Relaxed structures from a DFT study of an adlayer of acac on Ru/Si-terminated CsCl-type RuSi(110)

They can include metastable forms and reference structures, such as a clean host or a free molecule. Learned potentials proposed many of the starting structures, and made any amorphous part.

A slab (56 Ru and 56 Si atoms), relaxed in rev-vdW-DF2 with the first 56 atoms held:
112
Lattice="14.3579 0 0 -4.786 11.8446 0 0 0 27.5" pbc="T T F"
Si 3.59 0 6
Si 10.768 0 6
Ru 1.196 0.846 6
Ru 8.375 0.846 6
Si 5.982 1.692 6
Si 13.161 1.692 6
Ru 3.59 2.538 6
Ru 10.768 2.538 6
Si 1.196 3.384 6
Si 8.375 3.384 6
Ru -1.196 4.23 6
Ru 5.982 4.23 6
Si 3.59 5.076 6
Si 10.768 5.076 6
Ru 1.196 5.922 6
Ru 8.375 5.922 6
Si -1.196 6.768 6
Si 5.982 6.768 6
Ru 3.59 7.614 6
Ru 10.768 7.614 6
Si 1.197 8.46 6
Si 8.375 8.46 6
Ru -1.196 9.306 6
Ru 5.982 9.306 6
Si -3.59 10.152 6
Si 3.59 10.152 6
Ru 1.197 10.999 6
Ru 8.375 10.999 6
Si 0 0 8.072
Si 7.179 0 8.072
Ru 4.786 0.846 8.072
Ru 11.965 0.846 8.072
Si 2.393 1.692 8.072
Si 9.572 1.692 8.072
Ru 0 2.538 8.072
Ru 7.179 2.538 8.072
Si 4.786 3.384 8.072
Si 11.965 3.384 8.072
Ru 2.393 4.23 8.072
Ru 9.572 4.23 8.072
Si 0 5.076 8.072
Si 7.179 5.076 8.072
Ru -2.393 5.922 8.072
Ru 4.786 5.922 8.072
Si 2.393 6.768 8.072
Si 9.572 6.768 8.072
Ru 0 7.614 8.072
Ru 7.179 7.614 8.072
Si -2.393 8.46 8.072
Si 4.786 8.46 8.072
Ru 2.393 9.306 8.072
Ru 9.572 9.306 8.072
Si 0 10.152 8.072
Si 7.179 10.152 8.072
Ru -2.393 10.999 8.072
Ru 4.786 10.999 8.072
Ru 1.197 0.846 10.086
Ru 8.376 0.846 10.086
Ru 3.59 2.538 10.086
Ru 10.768 2.538 10.086
Ru -1.196 4.231 10.086
Ru 5.983 4.23 10.086
Ru 1.197 5.923 10.086
Ru 8.376 5.923 10.086
Ru 3.59 7.614 10.086
Ru 10.769 7.614 10.086
Ru -1.196 9.307 10.086
Ru 5.983 9.307 10.086
Ru 1.197 10.998 10.086
Ru 8.376 10.999 10.086
Si 3.589 0 10.185
Si 10.768 0 10.185
Si 5.983 1.692 10.186
Si 13.161 1.692 10.186
Si 1.196 3.384 10.186
Si 8.375 3.384 10.186
Si 3.589 5.076 10.186
Si 10.768 5.076 10.186
Si -1.197 6.768 10.186
Si 5.983 6.768 10.186
Si 1.196 8.46 10.186
Si 8.375 8.46 10.186
Si -3.589 10.153 10.186
Si 3.59 10.153 10.186
Ru 4.786 0.846 12.123
Ru 11.965 0.846 12.124
Ru 0 2.538 12.124
Ru 7.179 2.538 12.124
Ru 2.393 4.23 12.124
Ru 9.571 4.231 12.124
Ru -2.393 5.922 12.124
Ru 4.786 5.922 12.124
Ru 0 7.615 12.124
Ru 7.179 7.615 12.124
Ru 2.393 9.306 12.124
Ru 9.572 9.306 12.124
Ru -2.393 10.999 12.124
Ru 4.786 10.999 12.124
Si 0 0 12.287
Si 7.178 0 12.286
Si 2.393 1.692 12.287
Si 9.572 1.692 12.287
Si 4.786 3.384 12.287
Si 11.964 3.384 12.287
Si 0 5.076 12.287
Si 7.179 5.076 12.287
Si 2.393 6.768 12.286
Si 9.572 6.768 12.287
Si -2.393 8.461 12.287
Si 4.786 8.461 12.287
Si 0 10.153 12.287
Si 7.179 10.153 12.287
